Relaxed structures: amorphous Ta41Hf27Zr27Al5 oxide

A learned potential made each cell by melting and quenching, and DFT then relaxed it at 0 K.

A cell of the glass, with its volume free (AlHf9O70Ta13Zr9), relaxed in r2SCAN+rVV10:
102
Lattice="10.8536 0 0 0 10.8536 0 0 0 10.8536" pbc="T T T"
O 7.896 4.418 0.004
Ta 5.713 8.168 0.008
O 8.899 10.338 0.036
Hf 2.533 10.145 0.075
O 5.829 1.847 0.156
O 3.973 8.83 0.166
O 3.712 3.574 0.327
O 9.904 6.25 0.517
O 8.202 1.943 0.922
O 1.954 5.508 0.869
Hf 7.056 0.004 1.125
Hf 7.986 6.108 1.137
Hf 0.772 7.153 1.222
O 10.249 3.816 1.256
O 5.951 6.664 1.304
O 3.776 0.366 1.382
Ta 4.389 2.243 1.413
Ta 10.33 10.475 1.355
O 6.284 9.142 1.799
O 1.442 10.295 1.809
O 10.331 8.663 2.004
Zr 1.35 3.965 2.113
O 10.437 1.254 2.237
O 2.438 2.213 2.279
Ta 9.175 2.751 2.397
O 6.066 1.074 2.53
O 2.093 7.899 2.502
O 8.605 10.423 2.539
O 8.295 4.577 2.658
O 8.104 7.316 2.754
O 4.938 3.279 2.914
O 0.336 5.856 3.077
Zr 2.535 0.397 3.289
Zr 6.045 7.588 3.309
O 4.089 6.419 3.486
O 10.704 3.286 3.624
Hf 9.047 8.82 3.764
O 4.508 8.929 3.788
O 7.896 2.422 3.862
O 2.314 4.119 3.971
Ta 2.904 7.79 4.144
O 6.215 5.681 4.212
Ta 6.104 1.516 4.375
Hf 4.255 4.601 4.384
O 4.188 0.952 4.47
O 1.107 0.989 4.614
Zr 7.635 4.429 4.609
O 10.678 8.078 4.664
O 2.217 9.608 4.695
O 6.31 10.538 4.77
Ta 0.124 6.223 4.928
O 7.397 8.407 4.88
Ta 0.829 2.944 5.283
O 5.818 3.305 5.295
O 8.953 5.919 5.3
O 1.936 6.654 5.319
O 9.548 10.146 5.504
Zr 4.498 9.882 5.733
O 0.431 4.632 5.997
O 2.531 2.58 6.111
O 4.038 7.909 6.055
Zr 0.694 10.329 6.079
O 7.323 1.277 6.156
O 10.179 2.252 6.177
O 4.274 4.997 6.325
Hf 7.568 9.985 6.357
O 7.962 3.938 6.647
O 3.014 10.768 6.813
O 6.527 5.96 7.223
Ta 8.443 6.279 7.213
O 10.455 6.852 7.153
O 5.787 9.724 7.183
O 1.259 8.892 7.422
Zr 8.618 2.068 7.452
Zr 5.846 3.867 7.458
Ta 3.122 1.594 7.625
O 4.874 2.054 7.58
Zr 4.448 6.648 7.594
O 8.057 8.168 7.634
O 0.802 0.877 7.723
O 8.476 10.754 8.149
O 2.143 3.081 8.553
O 2.656 6.651 8.587
Ta 0.804 7.489 8.553
O 8.922 5.399 8.716
O 7.17 2.8 8.788
O 4.52 4.732 8.824
O 9.938 2.615 9.161
O 5.38 7.402 9.212
O 0.685 5.554 9.345
O 10.083 8.424 9.302
Ta 0.82 1.775 9.447
Ta 8.383 9.161 9.367
O 2.75 0.782 9.523
Hf 2.645 4.691 9.769
Hf 10.054 4.517 10.17
O 6.544 9.868 10.181
Al 7.204 2.842 10.532
O 7.755 7.67 10.527
O 1.395 8.303 10.498
O 0.466 0.265 10.559
O 1.14 3.257 10.689

A cell of the glass, with its volume free (Al2Hf8O70Ta14Zr8), relaxed in r2SCAN+rVV10:
102
Lattice="10.9166 0 0 0 10.9166 0 0 0 10.9166" pbc="T T T"
O 8.413 8.428 0.363
O 4.013 0.901 0.616
O 2.096 3.023 0.609
O 8.174 3.388 0.579
O 9.077 5.889 0.587
O 0.759 7.311 0.631
O 8.923 0.73 0.656
O 4.076 4.635 0.779
O 6.632 10.212 0.798
Ta 4.354 2.835 0.959
Al 3.876 6.32 0.965
Zr 7.211 6.989 1.196
Al 10.53 0.105 1.314
O 2.057 9.217 1.297
O 5.357 6.994 1.457
O 1.228 0.75 1.615
O 4.514 9.536 1.629
Ta 8.228 2.066 1.978
O 0.058 4.255 1.963
O 5.878 2.934 2.11
Hf 2.971 10.816 2.225
O 2.815 6.592 2.343
O 10.397 9.67 2.426
O 10.046 1.73 2.494
Hf 1.033 2.629 2.483
O 7.412 5.593 2.656
Zr 1.008 8.033 2.729
Ta 6.049 10.061 2.688
O 7.241 0.649 2.811
O 3.125 2.206 2.77
O 9.952 7.176 2.822
O 7.278 8.511 2.831
Zr 9.518 5.196 2.861
O 4.651 0.355 3.407
O 8.238 3.399 3.399
Ta 6.435 4.223 3.783
O 4.388 4.4 3.756
Hf 9.116 8.889 3.776
O 2.194 9.574 3.786
Ta 3.351 5.991 4.149
O 1.48 6.607 4.292
O 1.011 3.473 4.377
O 1.066 0.867 4.539
Hf 4.296 2.054 4.501
O 4.571 7.266 4.534
O 0.056 8.656 4.69
O 6.109 2.694 4.832
O 9.864 5.166 4.808
O 6.067 9.517 4.846
O 8.793 10.592 4.843
O 6.49 5.454 5.166
O 8.355 7.728 5.315
Ta 1.136 10.068 5.412
Hf 6.369 7.431 5.543
Zr 0.581 5.529 5.787
O 4.561 0.562 5.891
Ta 0.693 2.347 5.887
O 2.844 5.289 5.922
O 2.883 2.429 6.002
O 9.765 1.95 6.137
Ta 8.8 0.34 6.598
O 2.526 9.837 6.623
Ta 5.822 10.18 6.677
O 10.398 9.922 6.79
O 10.863 6.944 6.92
O 7.006 1.078 7.017
O 1.114 0.839 7.143
O 0.895 3.838 7.054
O 5.267 8.377 7.083
O 7.626 9.6 7.075
Zr 9.119 7.721 7.285
Hf 3.19 0.838 7.394
O 7.177 6.83 7.461
O 4.95 2.885 7.556
Hf 3.27 4.188 7.628
O 4.592 5.674 8.151
O 4.814 10.9 8.303
O 9.205 0.442 8.58
Ta 6.321 2.239 8.633
O 2.751 2.366 8.68
O 7.647 3.55 8.758
Ta 5.81 6.925 8.791
Zr 0.132 10.499 8.791
O 9.202 8.843 8.936
O 9.333 6.196 8.98
O 0.815 8.401 9.12
O 2.135 4.711 9.168
O 6.687 0.595 9.675
O 0.661 1.303 9.707
O 5.793 8.593 9.723
Ta 1.308 3.099 9.837
O 2.991 9.939 9.806
O 10.397 3.812 9.858
Ta 8.729 4.618 10.026
O 6.825 5.997 10.11
O 5.316 2.736 10.215
Zr 8.244 10.264 10.283
O 3.486 7.118 10.363
Zr 10.024 7.572 10.425
Hf 4.996 10.362 10.404
Ta 2.135 8.397 10.469
O 10.493 9.968 10.725

A cell of the glass, with its volume free (Al2Hf9O69Ta12Zr9), relaxed in r2SCAN+rVV10:
101
Lattice="10.7843 0 0 0 10.7843 0 0 0 10.7843" pbc="T T T"
Hf 9.532 10.712 0.106
O 7.542 0.936 0.224
O 10.336 1.871 0.375
Hf 3.313 2.503 0.404
O 8.653 3.875 0.395
Zr 4.109 6.005 0.447
O 7.407 6.732 0.492
O 10.723 7.2 0.655
Zr 9.197 5.771 0.757
O 0.469 9.642 0.763
O 5.286 1.91 0.988
Ta 6.662 8.479 1.029
O 2.897 4.31 1.225
O 4.991 7.676 1.151
O 8.68 9.151 1.232
O 2.673 6.75 1.724
O 5.411 4.905 1.821
O 2.295 1.699 1.872
O 6.046 10.173 2.002
Zr 9.725 2.832 2.076
O 10.66 4.632 2.053
O 2.738 9.457 2.054
O 8.903 0.812 2.22
Ta 10.338 8.403 2.229
Zr 6.82 1.273 2.272
O 9.094 6.844 2.624
O 7.774 3.177 2.675
Hf 1.722 5.09 2.684
O 6.812 8.036 2.978
O 0.251 10.104 3.111
Hf 2.042 0.354 3.22
O 0.796 7.388 3.221
Ta 6.107 4.243 3.395
Ta 2.774 7.966 3.379
O 10.746 1.761 3.62
O 4.007 0.001 3.933
O 5.877 2.229 3.943
Ta 9.472 0.125 3.985
O 9.208 8.952 3.971
Hf 5.795 9.54 3.99
O 7.447 0.302 4.183
O 7.137 5.605 4.161
O 2.702 6.163 4.154
O 4.455 8.096 4.163
O 1.82 3.77 4.278
Ta 8.025 7.336 4.347
O 4.676 4.397 4.548
O 2.138 9.249 4.706
O 10.054 3.93 5.046
O 2.006 1.024 5.152
O 6.94 8.537 5.415
Zr 3.034 4.851 5.634
O 9.862 0.716 5.703
Hf 0.553 2.45 5.652
O 9.046 6.518 5.707
Ta 6.647 1.721 5.778
O 7.737 3.208 5.797
Ta 3.357 10.417 5.822
O 5.36 10.61 5.867
Ta 9.059 4.693 6.438
O 2.245 6.55 6.711
O 10.734 8.82 6.791
O 7.594 0.413 6.883
O 5.424 2.557 6.885
O 1.767 3.763 6.977
Al 0.627 7.263 7.049
O 3.58 8.99 7.048
O 4.402 5.281 7.138
O 10.681 5.625 7.238
O 3.358 0.871 7.324
Hf 6.274 9.568 7.448
O 0.655 1.342 7.465
O 9.774 3.365 7.636
Zr 9.51 10.181 7.563
O 7.468 5.253 7.693
O 5.675 7.664 7.752
O 8.047 8.74 7.782
Zr 3.749 7.141 8.096
Zr 5.736 4.208 8.15
Ta 2.063 1.066 8.621
Ta 1.267 4.858 8.586
O 5.683 0.196 8.821
O 0.996 7.077 8.816
O 7.286 2.805 9.046
O 9.332 0.869 9.068
Zr 7.229 7.026 9.061
O 1.437 10.149 9.131
O 2.876 5.453 9.405
Hf 9.35 2.853 9.537
O 9.154 6.535 9.535
O 9.79 9.271 9.469
O 2.025 2.776 9.559
O 4.758 3.022 9.605
O 5.503 5.829 9.566
Al 10.459 7.701 9.753
Ta 6.096 1.594 9.921
O 0.014 4.447 9.867
O 3.414 8.008 9.937
O 6.64 8.838 9.959
O 3.276 0.551 10.36
Hf 2.451 9.533 10.769

A cell of the glass, with its volume free (AlHf8O68Ta13Zr9), relaxed in r2SCAN+rVV10:
99
Lattice="10.7767 0 0 0 10.7767 0 0 0 10.7767" pbc="T T T"
Hf 5.3 8.439 0.05
O 6.867 2.113 0.103
Hf 2.484 5.346 0.076
Zr 9.478 5.071 0.249
Ta 8.315 9.451 0.176
O 1.173 9.968 0.189
O 0.213 1.774 0.423
O 0.661 4.427 0.531
O 7.348 5.083 0.455
O 7.288 7.853 0.494
Ta 0.696 8.138 0.56
O 2.457 7.267 0.792
Al 1.697 0.791 0.93
Zr 8.768 1.803 0.853
O 9.72 8.621 1.344
O 8.389 0.027 1.555
O 5.456 9.841 1.617
O 5.208 4.067 1.717
O 4.978 7.043 1.689
O 2.57 2.447 1.782
O 9.381 3.429 1.977
O 2.843 10.704 1.987
Hf 0.732 3.21 2.126
O 2.469 4.884 2.155
O 9.235 5.938 2.189
Zr 6.871 6.282 2.168
O 0.821 7.585 2.513
O 0.502 1.12 2.783
Zr 3.157 6.931 2.801
Ta 3.837 3.513 2.866
Ta 4.368 10.546 2.904
O 7.723 7.861 3.126
Ta 9.606 7.799 3.201
O 4.542 1.734 3.303
O 3.952 8.709 3.49
O 7.174 4.979 3.635
O 4.209 5.372 3.777
Hf 9.057 4.479 3.856
O 9.974 9.488 3.858
O 0.342 3.818 3.976
Ta 0.448 0.136 4.398
O 1.769 9.688 4.529
O 8.656 2.366 4.593
O 2.982 3.415 4.697
O 9.497 6.525 4.685
O 2.649 7.097 4.86
O 4.112 10.651 5.002
O 1.407 1.526 5.449
O 7.125 10.639 5.398
Ta 3.326 8.832 5.487
Hf 3.733 1.74 5.703
O 5.508 2.546 5.695
Zr 3.367 5.274 5.686
O 9.922 0.037 5.903
O 9.588 4.461 5.856
Ta 8.384 1.261 6.034
O 5.148 8.381 6.039
Zr 0.5 3.372 6.073
O 1.407 5.183 6.419
O 5.184 5.571 6.479
Ta 9.025 6.247 6.631
O 10.774 7.812 6.747
O 8.167 8.08 6.804
Ta 6.624 9.392 6.772
O 7.543 5.246 7.014
O 9.903 2.214 7.144
O 2.544 9.344 7.069
O 3.707 3.626 7.2
Hf 6.042 3.753 7.17
O 7.435 2.228 7.444
O 3.173 6.793 7.385
O 3.287 1.029 7.613
Zr 9.936 9.442 7.672
O 8.139 10.526 7.696
O 5.646 10.621 7.764
Ta 1.189 6.681 7.875
O 10.108 5.86 8.127
O 1.348 2.925 8.247
Ta 4.962 6.579 8.214
O 0.396 0.084 8.437
O 6.038 8.034 8.566
Ta 3.181 2.551 8.781
O 5.326 2.442 8.876
O 5.837 4.964 8.878
Hf 6.839 0.924 9.022
Zr 2.36 10.123 8.967
Hf 10.509 1.941 9.067
O 1.698 5.391 9.104
O 1.323 8.179 9.126
O 9.408 8.897 9.519
O 8.843 0.743 9.85
O 9.263 3.328 9.967
O 4.239 6.588 9.953
O 3.87 9.444 9.953
O 2.559 1.223 10.091
O 6.638 10.033 10.168
O 3.676 3.809 10.268
Zr 5.839 3.819 10.594
O 10.549 6.697 10.59

A cell of the glass, with its volume free (AlHf9O68Ta13Zr8), relaxed in r2SCAN+rVV10:
99
Lattice="10.841 0 0 0 10.841 0 0 0 10.841" pbc="T T T"
O 0.394 5.762 0.123
Hf 0.185 2.154 0.154
Zr 3.579 2.214 0.508
O 0.057 0.22 0.565
Ta 9.536 5.22 0.988
Ta 4.377 5.877 1.004
O 4.171 4.058 1.13
O 5.213 8.562 1.125
Ta 3.829 9.81 1.064
O 6.171 2.019 1.196
O 2.787 6.934 1.172
O 8.812 9.32 1.161
O 1.684 2.949 1.296
O 9.018 6.9 1.517
O 10.075 3.232 1.705
Zr 7.118 8.081 1.794
O 3.322 0.743 1.984
Zr 8.001 2.428 2.009
O 0.461 8.251 2.027
Ta 10.382 10.071 2.022
O 7.872 4.449 2.05
O 5.808 6.23 2.198
O 9.163 0.661 2.687
O 3.076 9.131 2.737
O 10.443 5.46 2.857
Zr 0.993 3.901 3.027
O 6.91 9.773 2.987
O 2.199 5.43 3.108
Ta 2.325 7.414 3.166
O 0.992 0.001 3.307
O 7.793 7.025 3.561
Hf 9.848 7.24 3.588
Al 2.735 0.731 3.69
O 5.788 3.598 3.736
Ta 6.859 5.212 3.688
O 7.391 1.667 3.848
O 9.691 9.376 3.889
O 2.123 2.431 4.041
Ta 8.005 10.624 4.213
O 3.715 7.112 4.327
O 4.351 1.179 4.465
O 1.015 7.806 4.542
O 8.232 4.465 4.703
Ta 5.822 2.1 4.987
O 0.308 4.019 5.096
O 5.822 5.868 5.124
Zr 0.438 10.319 5.244
O 2.686 10.275 5.198
O 7.716 9.031 5.413
O 9.866 6.678 5.519
O 9.452 0.457 5.643
O 6.861 0.455 5.799
Hf 1.942 3.164 5.966
Ta 4.328 6.389 6.101
O 1.015 1.178 6.222
O 3.173 4.836 6.237
Hf 9.504 4.782 6.201
O 5.172 8.263 6.344
O 5.696 3.101 6.527
Zr 0.758 7.307 6.732
O 2.82 7.713 6.698
Ta 3.572 9.554 6.702
O 0.122 9.121 6.818
Ta 6.712 9.409 6.902
O 9.185 2.932 7.153
O 3.302 2.219 7.29
O 5.107 10.452 7.401
Ta 9.095 1.026 7.463
O 0.102 5.543 7.483
O 5.177 5.814 7.728
O 1.069 3.229 7.806
O 8.224 5.276 7.766
O 8.287 10.161 7.939
O 2.481 10.178 8.039
Hf 1.755 1.232 8.165
Hf 4.584 3.735 8.175
O 7.181 8.008 8.168
O 7.526 1.698 8.527
O 10.477 0.986 8.701
O 1.588 6.915 8.873
Hf 8.364 3.605 9
Hf 1.133 4.86 9.089
Hf 6.799 6.183 9.106
O 6.407 4.072 9.207
O 3.029 4.371 9.331
O 4.789 2.26 9.585
O 10.354 3.67 9.843
O 10.323 8.525 9.837
Zr 8.416 9.034 9.79
O 1.991 1.678 10.096
O 5.079 6.233 10.238
Ta 6.435 1.347 10.26
O 8.333 5.25 10.345
O 7.121 10.486 10.334
O 7.304 7.593 10.602
Zr 1.118 7.766 10.601
O 4.706 0.303 10.839
O 8.325 2.2 10.799
O 2.472 9.294 10.768

A cell of the glass, with its volume free (Al3Hf8O69Ta13Zr8), relaxed in r2SCAN+rVV10:
101
Lattice="10.7782 0 0 0 10.7782 0 0 0 10.7782" pbc="T T T"
O 0.895 6.991 0.086
O 6.387 8.817 0.08
O 4.075 1.292 0.157
Al 2.596 0.083 0.341
Zr 0.069 2.323 0.538
O 1.493 3.967 0.542
O 9.349 0.964 0.56
O 9.005 9.151 0.602
Ta 3.223 3.143 0.799
O 6.955 0.686 0.94
O 3.732 7.853 0.916
O 9.379 3.812 0.96
O 1.894 1.563 1.247
Hf 0.184 8.836 1.325
O 3.525 4.785 1.733
Zr 1.727 5.942 1.67
O 3.413 10.353 1.834
Zr 5.209 0.611 1.955
Hf 7.57 8.694 2.001
O 7.17 6.732 2.134
Al 8.47 1.221 2.161
O 4.348 2.554 2.336
O 1.675 7.941 2.399
O 0.573 10.42 2.428
O 0.033 5.424 2.495
O 10.265 2.149 2.59
O 5.691 9.45 2.574
O 9.614 7.989 2.808
Hf 3.625 8.609 2.827
O 7.801 2.672 3.102
Zr 9.511 4.099 3.128
O 4.759 6.999 3.137
O 8.207 10.491 3.114
Ta 1.19 1.16 3.432
O 1.866 3.007 3.422
O 2.468 5.864 3.667
O 5.873 0.958 3.818
Hf 3.466 4.045 3.817
Ta 6.318 6.394 3.819
O 5.636 4.583 3.876
O 7.416 8.179 4.19
O 2.733 0.531 4.327
O 8.384 5.627 4.337
Hf 6.305 2.796 4.568
Ta 9.338 7.506 4.593
O 3.039 8.171 4.8
Zr 6.979 10.259 4.844
O 0.104 0.962 4.881
O 10.25 4.064 5.005
O 4.269 2.737 5.133
O 4.868 9.796 5.084
O 0.258 6.831 5.209
Ta 2.113 6.589 5.398
O 9.634 9.096 5.478
O 5.538 6.935 5.62
Hf 4.039 0.787 5.818
O 2.738 4.792 5.796
Al 9.99 10.724 5.927
O 8.347 0.53 5.995
O 7.482 3.566 5.958
O 6.044 1.275 6.229
Ta 9.136 4.657 6.374
Ta 4.518 8.347 6.399
O 8.482 6.758 6.521
O 6.649 9.089 6.538
O 9.589 2.672 6.928
O 3.073 7.144 6.989
O 3.269 9.968 7.092
O 1.393 2.854 7.227
O 0.296 0.056 7.354
Zr 7.636 1.943 7.491
O 4.93 4.689 7.538
O 10.485 5.423 7.52
O 3.704 1.815 7.638
Zr 3.065 3.933 7.634
Ta 7.398 7.822 7.727
Ta 0.1 1.925 8.123
O 8.219 4.106 8.229
O 5.267 8.182 8.241
O 0.885 8.096 8.296
Zr 1.747 9.89 8.524
O 8.436 8.919 8.735
O 9.015 1.012 8.758
O 6.214 2.807 8.81
O 2.021 5.264 8.808
O 6.956 6.293 8.761
O 6.511 0.256 8.853
Ta 0.562 6.393 9.013
Hf 4.926 1.38 9.12
Ta 5.73 4.888 9.221
O 1.352 1.157 9.506
O 10.305 3.214 9.515
O 4.007 3.571 9.847
O 3.639 9.869 9.754
O 9.551 6.128 9.872
Ta 8.749 4.483 10.041
O 4.678 6.259 9.98
Hf 8.1 10.543 10.079
Ta 4.762 8.202 10.2
O 1.275 9.718 10.624
O 6.983 4.449 10.687
